Relaxed surfaces of VTiO3 (R-3)

Miller indices refer to the conventional cell with roughly a = 5.1 Å, c = 13.9 Å. A slab's termination, or an adsorbate's site, needn't be the most stable one. Unless it was free, the lattice is the bulk crystal's, which may come from another functional.

A (01-12) slab with Cl added as an adsorbate (ClO24Ti8V8, net moment 0.2 μB), relaxed in RPBE with the first 20 atoms held:
41
Lattice="5.1034 0 0 0 11.134 0 0 0 20.8504" pbc="T T F"
O 4.299 2.684 6.136
O 4.299 8.251 6.136
O 3.448 5.514 6.232
O 3.448 11.081 6.232
Ti 4.944 0.96 6.701
V 2.721 3.695 6.731
Ti 4.944 6.527 6.701
V 2.721 9.262 6.731
O 1.577 2.039 7.222
O 0.998 4.911 7.161
O 1.577 7.606 7.222
O 0.998 10.478 7.161
V 5.092 3.255 7.938
V 5.092 8.822 7.938
Ti 2.489 0.48 7.956
Ti 2.489 6.047 7.956
O 4.271 1.355 8.466
O 4.271 6.922 8.466
O 3.329 4.183 8.555
O 3.329 9.75 8.555
O 1.784 0.502 9.794
O 0.841 3.292 9.835
O 1.751 6.051 9.777
O 0.827 8.885 9.874
V 0.031 1.481 10.397
Ti 2.499 4.103 10.362
V 5.079 6.942 10.413
Ti 2.617 9.765 10.392
O 3.524 2.641 11.109
O 4.059 5.335 11.134
O 3.511 8.189 11.12
O 4.112 10.904 11.177
V 2.399 0.978 11.622
V 2.368 6.521 11.607
Ti 0.154 9.278 11.631
Ti 0.025 3.736 12.081
O 1.589 4.735 12.065
O 1.646 10.298 12.098
O 0.845 2.023 12.173
O 0.808 7.543 12.174
Cl 4.298 3.955 14.176

A (01-12) slab with Cl added as an adsorbate (ClO24Ti8V8, net moment 0.6 μB), relaxed in RPBE with the first 20 atoms held:
41
Lattice="5.1034 0 0 0 11.134 0 0 0 20.8504" pbc="T T F"
O 4.299 2.684 6.136
O 4.299 8.251 6.136
O 3.448 5.514 6.232
O 3.448 11.081 6.232
Ti 4.944 0.96 6.701
V 2.721 3.695 6.731
Ti 4.944 6.527 6.701
V 2.721 9.262 6.731
O 1.577 2.039 7.222
O 0.998 4.911 7.161
O 1.577 7.606 7.222
O 0.998 10.478 7.161
V 5.092 3.255 7.938
V 5.092 8.822 7.938
Ti 2.489 0.48 7.956
Ti 2.489 6.047 7.956
O 4.271 1.355 8.466
O 4.271 6.922 8.466
O 3.329 4.183 8.555
O 3.329 9.75 8.555
O 1.779 0.496 9.788
O 1.806 6.068 9.817
O 0.832 3.322 9.89
O 0.828 8.892 9.868
V 0.009 1.417 10.406
Ti 2.619 4.241 10.393
V 0.035 6.965 10.358
Ti 2.629 9.733 10.396
O 3.522 2.64 11.129
O 4.144 5.321 11.115
O 3.544 8.178 11.069
O 4.106 10.89 11.169
V 2.387 0.974 11.612
Ti 0.163 3.699 11.664
Ti 0.158 9.248 11.655
V 2.455 6.516 11.885
O 1.662 4.707 12.11
O 0.881 7.545 12.126
O 1.653 10.289 12.081
O 0.818 1.968 12.194
Cl 3.273 6.737 13.995
